Relaxed surfaces of CaNiSi (P21/c)

Miller indices refer to the conventional cell with roughly a = 5.9 Å, b = 5.9 Å, c = 7.3 Å, beta = 119.3°. A slab's termination, or an adsorbate's site, needn't be the most stable one. Unless it was free, the lattice is the bulk crystal's, which may come from another functional.

A (100) slab (8 Ca, 8 Ni and 8 Si atoms), relaxed in r2SCAN:
24
Lattice="5.9225 0 0 0 7.295 0 0 0 23.2698" pbc="T T F"
Ca 0.758 2.158 7.584
Ca 2.204 5.806 7.584
Si 3.856 3.336 8.034
Si 5.028 6.983 8.034
Ni 3.472 1.181 8.461
Ni 5.411 4.828 8.461
Ni 2.312 3.146 9.633
Ni 0.649 6.794 9.633
Si 2.122 1.015 10.261
Si 0.84 4.662 10.261
Ca 5.087 2.095 10.642
Ca 3.796 5.743 10.642
Ca 2.126 3.053 12.628
Ca 0.835 6.701 12.628
Si 3.801 0.486 13.009
Si 5.083 4.134 13.009
Ni 5.273 2.002 13.637
Ni 3.61 5.65 13.637
Ni 2.45 0.32 14.809
Ni 0.511 3.968 14.809
Si 0.895 1.813 15.236
Si 2.066 5.46 15.236
Ca 3.719 2.99 15.686
Ca 5.165 6.638 15.686

A (100) slab with H added as an adsorbate (16 Ca, 1 H, 16 Ni and 16 Si atoms), relaxed in r2SCAN with the first 24 atoms held:
49
Lattice="5.9225 7.295 0 -5.9225 7.295 0 0 0 23.2698" pbc="T T F"
Ca 0.758 2.158 6.334
Ca -3.719 5.806 6.334
Ca 2.204 5.806 6.334
Ca 0.758 9.453 6.334
Si -2.066 3.336 6.784
Si -0.895 6.983 6.784
Si 5.028 6.983 6.784
Si -2.066 10.631 6.784
Ni -0.511 4.828 7.211
Ni -2.45 8.476 7.211
Ni 3.472 8.476 7.211
Ni -0.511 12.123 7.211
Ni 2.312 3.146 8.383
Ni -5.273 6.794 8.383
Ni 0.649 6.794 8.383
Ni 2.312 10.441 8.383
Si 0.84 4.662 9.011
Si -3.801 8.31 9.011
Si 2.122 8.31 9.011
Si 0.84 11.957 9.011
Ca -0.835 2.095 9.392
Ca -2.126 5.743 9.392
Ca 3.796 5.743 9.392
Ca -0.835 9.39 9.392
Ca 0.794 6.721 11.344
Ca 2.126 3.059 11.392
Ca -5.136 6.71 11.359
Ca 2.064 10.389 11.414
Si -2.154 7.774 11.718
Si 3.76 7.789 11.725
Si -0.84 4.111 11.751
Si -0.845 11.423 11.892
Ni -2.297 5.642 12.322
Ni 3.561 5.653 12.324
Ni -0.654 1.976 12.358
Ni -0.735 9.279 12.455
Ni -3.479 7.547 13.542
Ni 2.419 7.57 13.519
Ni 0.479 3.901 13.573
Si -3.853 5.366 13.845
Ni 0.406 11.224 13.839
Si 2.001 5.434 13.892
Si 0.915 9.062 13.916
Si 0.866 1.732 13.97
Ca -2.201 2.917 14.422
Ca -0.792 6.611 14.397
Ca 5.138 6.529 14.458
Ca -2.29 10.32 14.529
H -0.528 11.655 15.102

A (100) slab with H added as an adsorbate (16 Ca, 1 H, 16 Ni and 16 Si atoms), relaxed in r2SCAN with the first 24 atoms held:
49
Lattice="5.9225 7.295 0 -5.9225 7.295 0 0 0 23.2698" pbc="T T F"
Ca 0.758 2.158 6.334
Ca -3.719 5.806 6.334
Ca 2.204 5.806 6.334
Ca 0.758 9.453 6.334
Si -2.066 3.336 6.784
Si -0.895 6.983 6.784
Si 5.028 6.983 6.784
Si -2.066 10.631 6.784
Ni -0.511 4.828 7.211
Ni -2.45 8.476 7.211
Ni 3.472 8.476 7.211
Ni -0.511 12.123 7.211
Ni 2.312 3.146 8.383
Ni -5.273 6.794 8.383
Ni 0.649 6.794 8.383
Ni 2.312 10.441 8.383
Si 0.84 4.662 9.011
Si -3.801 8.31 9.011
Si 2.122 8.31 9.011
Si 0.84 11.957 9.011
Ca -0.835 2.095 9.392
Ca -2.126 5.743 9.392
Ca 3.796 5.743 9.392
Ca -0.835 9.39 9.392
Ca 2.117 3.043 11.385
Ca -5.093 6.696 11.395
Ca 0.849 6.699 11.375
Ca 2.136 10.331 11.396
Si -0.826 4.129 11.772
Si -2.125 7.777 11.752
Si 3.835 7.774 11.832
Si -0.83 11.416 11.756
Ni -0.59 1.993 12.362
Ni -2.323 5.637 12.371
Ni 3.615 5.628 12.415
Ni -0.642 9.282 12.388
Ni 0.542 3.932 13.555
Ni -3.48 7.583 13.559
Ni 2.442 7.6 13.588
Ni 0.502 11.246 13.568
Si -3.847 5.426 13.985
Si 2.055 5.445 13.989
Si 0.881 9.093 14.015
Si 0.849 1.762 14.093
Ca -0.769 6.601 14.421
Ca -2.192 10.249 14.443
Ca -2.149 2.895 14.455
Ca 5.183 6.601 14.491
H -0.073 1.353 15.365

A (100) slab with H added as an adsorbate (16 Ca, 1 H, 16 Ni and 16 Si atoms), relaxed in r2SCAN with the first 24 atoms held:
49
Lattice="5.9225 7.295 0 -5.9225 7.295 0 0 0 23.2698" pbc="T T F"
Ca 0.758 2.158 6.334
Ca -3.719 5.806 6.334
Ca 2.204 5.806 6.334
Ca 0.758 9.453 6.334
Si -2.066 3.336 6.784
Si -0.895 6.983 6.784
Si 5.028 6.983 6.784
Si -2.066 10.631 6.784
Ni -0.511 4.828 7.211
Ni -2.45 8.476 7.211
Ni 3.472 8.476 7.211
Ni -0.511 12.123 7.211
Ni 2.312 3.146 8.383
Ni -5.273 6.794 8.383
Ni 0.649 6.794 8.383
Ni 2.312 10.441 8.383
Si 0.84 4.662 9.011
Si -3.801 8.31 9.011
Si 2.122 8.31 9.011
Si 0.84 11.957 9.011
Ca -0.835 2.095 9.392
Ca -2.126 5.743 9.392
Ca 3.796 5.743 9.392
Ca -0.835 9.39 9.392
Ca 2.144 3.05 11.376
Ca -5.069 6.705 11.378
Ca 0.837 6.707 11.384
Ca 2.13 10.349 11.376
Si -0.823 4.136 11.72
Si -2.108 7.794 11.819
Si 3.802 7.787 11.755
Si -0.834 11.437 11.773
Ni -0.633 2.008 12.341
Ni -2.271 5.649 12.375
Ni 3.612 5.657 12.382
Ni -0.621 9.31 12.399
Ni 0.512 3.975 13.536
Ni 2.453 7.607 13.561
Ni 0.499 11.255 13.602
Ni -3.456 7.594 13.665
Si -3.819 5.396 13.948
Si 0.879 1.82 13.958
Si 2.079 5.454 13.994
Si 0.908 9.097 14.005
Ca -2.159 2.943 14.431
Ca 5.157 6.619 14.433
Ca -0.736 6.631 14.46
Ca -2.211 10.28 14.451
H -3.406 6.754 15.018

A (100) slab with N added as an adsorbate (16 Ca, 1 N, 16 Ni and 16 Si atoms), relaxed in r2SCAN with the first 24 atoms held:
49
Lattice="5.9225 7.295 0 -5.9225 7.295 0 0 0 23.2698" pbc="T T F"
Ca 0.758 2.158 6.334
Ca -3.719 5.806 6.334
Ca 2.204 5.806 6.334
Ca 0.758 9.453 6.334
Si -2.066 3.336 6.784
Si -0.895 6.983 6.784
Si 5.028 6.983 6.784
Si -2.066 10.631 6.784
Ni -0.511 4.828 7.211
Ni -2.45 8.476 7.211
Ni 3.472 8.476 7.211
Ni -0.511 12.123 7.211
Ni 2.312 3.146 8.383
Ni -5.273 6.794 8.383
Ni 0.649 6.794 8.383
Ni 2.312 10.441 8.383
Si 0.84 4.662 9.011
Si -3.801 8.31 9.011
Si 2.122 8.31 9.011
Si 0.84 11.957 9.011
Ca -0.835 2.095 9.392
Ca -2.126 5.743 9.392
Ca 3.796 5.743 9.392
Ca -0.835 9.39 9.392
Ca 2.162 3.078 11.378
Ca -5.043 6.7 11.403
Ca 0.861 6.734 11.415
Ca 2.162 10.323 11.353
Si -0.855 4.104 11.672
Si -2.1 7.79 11.723
Si 3.846 7.749 11.839
Si -0.8 11.45 11.768
Ni -0.603 1.985 12.384
Ni -2.246 5.662 12.365
Ni -0.676 9.321 12.42
Ni 3.657 5.634 12.526
Ni 0.422 3.969 13.528
Ni 0.639 11.247 13.514
Ni -3.407 7.662 13.561
Ni 2.545 7.579 13.702
Si 0.948 9.061 13.913
Si 1.002 1.899 13.975
Si -3.761 5.475 13.988
Si 1.817 5.485 14.031
Ca -2.187 2.997 14.451
Ca -0.901 6.76 14.501
Ca -2.13 10.609 14.508
N 3.433 5.654 14.57
Ca 5.419 6.686 14.597

A (100) slab with N added as an adsorbate (16 Ca, 1 N, 16 Ni and 16 Si atoms), relaxed in r2SCAN with the first 24 atoms held:
49
Lattice="5.9225 7.295 0 -5.9225 7.295 0 0 0 23.2698" pbc="T T F"
Ca 0.758 2.158 6.334
Ca -3.719 5.806 6.334
Ca 2.204 5.806 6.334
Ca 0.758 9.453 6.334
Si -2.066 3.336 6.784
Si -0.895 6.983 6.784
Si 5.028 6.983 6.784
Si -2.066 10.631 6.784
Ni -0.511 4.828 7.211
Ni -2.45 8.476 7.211
Ni 3.472 8.476 7.211
Ni -0.511 12.123 7.211
Ni 2.312 3.146 8.383
Ni -5.273 6.794 8.383
Ni 0.649 6.794 8.383
Ni 2.312 10.441 8.383
Si 0.84 4.662 9.011
Si -3.801 8.31 9.011
Si 2.122 8.31 9.011
Si 0.84 11.957 9.011
Ca -0.835 2.095 9.392
Ca -2.126 5.743 9.392
Ca 3.796 5.743 9.392
Ca -0.835 9.39 9.392
Ca 2.165 10.331 11.339
Ca 2.201 3.08 11.435
Ca -5.023 6.712 11.371
Ca 0.895 6.741 11.427
Si -0.847 4.099 11.488
Si -2.067 7.781 11.792
Si -0.762 11.432 11.752
Si 3.938 7.816 11.926
Ni -0.491 2.064 12.446
Ni 3.731 5.662 12.425
Ni -0.59 9.3 12.39
Ni -2.106 5.647 12.468
Ni 0.222 4.271 13.39
Ni 0.645 11.273 13.536
Ni -3.427 7.728 13.583
Ni 2.517 7.517 13.698
Si 2.123 5.33 13.899
Si -3.773 5.529 13.948
Si 0.99 9.096 13.954
Si 1.059 2.1 14.103
Ca -2.203 2.985 14.397
N 1.752 3.7 14.505
Ca -0.74 6.747 14.533
Ca 5.362 6.799 14.45
Ca -1.955 10.331 14.54

A (100) slab with N added as an adsorbate (16 Ca, 1 N, 16 Ni and 16 Si atoms), relaxed in r2SCAN with the first 24 atoms held:
49
Lattice="5.9225 7.295 0 -5.9225 7.295 0 0 0 23.2698" pbc="T T F"
Ca 0.758 2.158 6.334
Ca -3.719 5.806 6.334
Ca 2.204 5.806 6.334
Ca 0.758 9.453 6.334
Si -2.066 3.336 6.784
Si -0.895 6.983 6.784
Si 5.028 6.983 6.784
Si -2.066 10.631 6.784
Ni -0.511 4.828 7.211
Ni -2.45 8.476 7.211
Ni 3.472 8.476 7.211
Ni -0.511 12.123 7.211
Ni 2.312 3.146 8.383
Ni -5.273 6.794 8.383
Ni 0.649 6.794 8.383
Ni 2.312 10.441 8.383
Si 0.84 4.662 9.011
Si -3.801 8.31 9.011
Si 2.122 8.31 9.011
Si 0.84 11.957 9.011
Ca -0.835 2.095 9.392
Ca -2.126 5.743 9.392
Ca 3.796 5.743 9.392
Ca -0.835 9.39 9.392
Ca 2.076 3.057 11.374
Ca -5.112 6.713 11.379
Ca 2.103 10.407 11.397
Ca 0.821 6.692 11.468
Si 3.769 7.772 11.549
Si -0.904 4.11 11.701
Si -2.12 7.797 11.743
Si -0.927 11.453 11.81
Ni -0.79 2.001 12.388
Ni -2.261 5.682 12.422
Ni 3.567 5.724 12.46
Ni -0.695 9.332 12.46
Ni -3.487 7.676 13.521
Ni 2.67 7.93 13.489
Ni 0.351 3.957 13.584
Ni 0.462 11.336 13.582
Si 0.82 1.801 13.9
Si -3.866 5.521 13.962
Si 0.936 9.199 13.956
Si 2.247 5.923 14.229
Ca -2.365 10.453 14.425
Ca -2.198 3.113 14.536
Ca 5.215 6.702 14.507
Ca -0.849 6.777 14.599
N 0.815 5.253 14.78
